Relaxed crystal structures

Ba2NiTaO6 (Fm-3m), relaxed in r2SCAN+U:
{"group": "Fm-3m", "cell": {"a": 8.065}, "sites": [["Ba", "8c", 0.25, 0.25, 0.25], ["Ni", "4a", 0, 0, 0], ["Ta", "4b", 0.5, 0.5, 0.5], ["O", "24e", 0.2534, 0, 0]]}

Sr2NiTaO6 (Fm-3m), relaxed in r2SCAN+U:
{"group": "Fm-3m", "cell": {"a": 7.855}, "sites": [["Sr", "8c", 0.25, 0.25, 0.25], ["Ni", "4a", 0, 0, 0], ["Ta", "4b", 0.5, 0.5, 0.5], ["O", "24e", 0.2497, 0, 0]]}

Ba3Ni2Tc2O12 (P-4m2), relaxed in r2SCAN+U:
{"group": "P-4m2", "cell": {"a": 5.599, "c": 7.984}, "sites": [["Ba", "1b", 0.5, 0.5, 0], ["Ba", "1c", 0.5, 0.5, 0.5], ["Ba", "1d", 0, 0, 0.5], ["Ni", "2g", 0, 0.5, 0.2473], ["Tc", "2g", 0, 0.5, 0.7597], ["O", "2g", 0, 0.5, 0.5118], ["O", "2g", 0, 0.5, 0.9867], ["O", "8l", 0.2664, 0.2397, 0.252]]}

Ba3Ni2Tc2O12 (R3m), relaxed in r2SCAN+U:
{"group": "R3m", "cell": {"a": 5.616, "c": 27.536}, "sites": [["Ba", "3a", 0, 0, 0.125], ["Ba", "3a", 0, 0, 0.3697], ["Ba", "3a", 0, 0, 0.619], ["Ni", "3a", 0, 0, -0.0068], ["Ni", "3a", 0, 0, 0.5001], ["Tc", "3a", 0, 0, 0.2452], ["Tc", "3a", 0, 0, 0.7494], ["O", "9b", 0.5068, 0.4932, 0.1194], ["O", "9b", 0.4912, 0.5088, 0.3748], ["O", "9b", 0.5114, 0.4886, 0.6212], ["O", "9b", 0.4908, 0.5092, 0.8745]]}

Ba2NiTcO6 (Fm-3m), relaxed in r2SCAN:
{"group": "Fm-3m", "cell": {"a": 8.019}, "sites": [["Ba", "8c", 0.25, 0.25, 0.25], ["Ni", "4a", 0, 0, 0], ["Tc", "4b", 0.5, 0.5, 0.5], ["O", "24e", 0.2598, 0, 0]]}
